Relaxed structures from a DFT study of the aqueous cleavage of the Al-O bond of [Al(OH)3-OSi(OH)3]⁻ (a cluster model of a silicate of Al) by H3PO4; 3 further explicit waters

They can include metastable forms and fragments. Learned potentials proposed many of the starting structures.

The reactants' complex (1 Al, 15 H, 14 O, 1 P and 1 Si atoms, charge -1, singlet), relaxed in B3LYP-D4 in a continuum of water:
32
pbc="F F F"
O 2.977 -1.155 0.13
Si 1.405 -1.212 -0.375
O 1.248 -2.356 -1.521
O 0.433 -1.657 0.895
O 1.035 0.257 -0.883
Al 0.271 1.764 -0.484
O 1.545 2.925 -0.205
O -0.988 2.007 -1.684
O -0.664 1.593 1.086
O -2.414 -0.203 -1.629
P -3.059 -0.668 -0.23
O -2.18 -1.934 0.208
O -2.886 0.453 0.774
O -4.44 -1.174 -0.475
O 3.086 1.365 1.601
O 0.887 0.32 2.806
O -0.946 -2.091 -3.044
H 3.357 -1.931 0.568
H 0.439 -2.308 -2.101
H 0.514 -1.083 1.692
H 1.318 3.807 0.118
H -1.907 0.674 -1.635
H -0.171 1.173 1.848
H -1.541 2.798 -1.636
H -1.24 -1.757 0.479
H 3.252 0.561 1.069
H -1.475 -2.902 -3.086
H 2.638 1.986 0.98
H 1.752 0.727 2.533
H 0.847 0.349 3.773
H -1.582 1.117 0.993
H -1.512 -1.443 -2.564

The products' complex (1 Al, 15 H, 14 O, 1 P and 1 Si atoms, charge -1, singlet), relaxed in B3LYP-D4 in a continuum of water:
32
pbc="F F F"
O -2.8 -1.404 -1.332
Si -3.084 -0.803 0.15
O -4.416 -1.62 0.651
O -3.413 0.791 0.215
O -1.779 -1.053 1.129
Al 0.271 1.85 -0.034
O -1.367 2.436 -0.211
O 1.543 3.007 0.262
O 0.113 0.747 1.423
O -0.492 -0.983 -2.496
P 0.844 -0.591 -1.927
O 1.826 -0.504 -3.209
O 1.452 -1.546 -0.917
O 0.835 0.863 -1.366
O 3.825 1.634 0.848
O 2.301 -0.584 1.461
O -0.158 -3.055 0.59
H -1.903 -1.236 -1.752
H -4.827 -1.356 1.487
H -2.66 1.432 0.059
H -1.576 3.006 -0.963
H 3.041 2.213 0.661
H -0.642 0.082 1.377
H 1.373 3.736 0.874
H 2.75 -0.314 -2.975
H 4.269 2.043 1.606
H -1.219 -1.871 0.954
H 2.941 0.148 1.281
H 2.104 -0.976 0.57
H 0.971 0.198 1.565
H 0.448 -2.553 -0.022
H -0.571 -3.737 0.039

An intermediate (1 Al, 15 H, 14 O, 1 P and 1 Si atoms, charge -1, singlet), relaxed in B3LYP-D4 in a continuum of water:
32
pbc="F F F"
O -2.269 -2.051 2.412
Si -1.029 -1.348 1.588
O -0.748 -2.184 0.195
O 0.301 -1.476 2.544
O -1.446 0.167 1.271
Al -0.808 1.643 0.585
O 0.45 2.334 1.609
O 1.679 -3.362 -0.222
O -2.079 2.738 0.069
O -0.435 1.367 -3.346
P 0.033 0.425 -2.171
O -0.84 -0.787 -2.035
O 1.505 0.086 -2.6
O 0.113 1.263 -0.883
O 2.852 -0.926 -0.669
O 2.233 0.31 1.736
O -2.525 2.71 -2.577
H -2.178 -2.98 2.671
H 0.78 -3.009 -0.008
H 1.069 -0.906 2.298
H 0.202 2.631 2.495
H 1.99 -3.775 0.598
H -2.826 2.917 0.655
H 2.062 -0.331 -1.838
H -0.818 -1.669 -0.662
H -1.276 1.891 -3.109
H 2.489 -1.833 -0.503
H 2.654 -0.425 0.158
H 1.661 1.128 1.734
H 2.974 0.499 2.33
H -3.345 2.22 -2.743
H -2.426 2.731 -1.582

An intermediate (1 Al, 15 H, 14 O, 1 P and 1 Si atoms, charge -1, singlet), relaxed in B3LYP-D4 in a continuum of water:
32
pbc="F F F"
O -2.463 -1.522 -1.8
Si -2.957 -0.532 -0.619
O -4.241 -1.321 0.023
O -3.349 0.973 -1.094
O -1.761 -0.307 0.529
Al -0.317 1.137 0.503
O -1.605 2.336 0.276
O 1.113 2.504 0.353
O 0.272 0.665 2.102
O 0.04 -1.438 -2.656
P 0.95 -0.883 -1.587
O 2.288 -0.376 -2.329
O 1.344 -1.873 -0.501
O 0.349 0.408 -0.971
O 3.352 1.206 -0.327
O 2.657 -0.597 1.529
O -0.546 -2.459 1.267
H -1.525 -1.47 -2.156
H -4.785 -0.847 0.671
H -2.772 1.669 -0.652
H -1.327 3.225 0.02
H 2.003 2.13 0.091
H -0.257 0.027 2.599
H 1.265 3.073 1.124
H 2.823 0.2 -1.725
H 4.239 1.59 -0.258
H -1.353 -1.175 0.882
H 3.261 0.548 0.421
H 2.266 -1.17 0.823
H 1.858 -0.117 1.864
H 0.189 -2.337 0.598
H -1.009 -3.268 1.002

An intermediate (1 Al, 15 H, 14 O, 1 P and 1 Si atoms, charge -1, singlet), relaxed in B3LYP-D4 in a continuum of water:
32
pbc="F F F"
O 0.159 1.025 -2.137
Si 1.438 0.423 -1.311
O 2.448 1.644 -0.807
O 2.191 -0.504 -2.442
O 1.041 -0.372 0.01
Al -0.19 -0.7 1.224
O 0.263 -0.673 2.921
O -1.886 -0.873 0.662
O 0.039 -2.665 1.044
O -0.555 1.334 1.388
P -1.706 2.332 0.766
O -1.372 2.566 -0.686
O -2.983 1.402 0.919
O -1.834 3.536 1.636
O -1.754 -1.089 -2.091
O -0.216 -3.28 -1.514
O 1.704 2.548 1.675
H -0.445 1.629 -1.603
H 2.795 2.26 -1.47
H 2.99 -0.982 -2.176
H 0.534 -1.512 3.314
H -2.336 -1.697 0.896
H -0.022 -2.961 0.082
H 0.323 1.824 1.568
H 0.866 -3.033 1.393
H -2.72 0.423 0.796
H -1.903 -0.972 -1.121
H -1.136 -0.361 -2.306
H -0.746 -2.503 -1.832
H 0.641 -3.2 -1.961
H 2.258 2.132 2.354
H 2.113 2.296 0.812
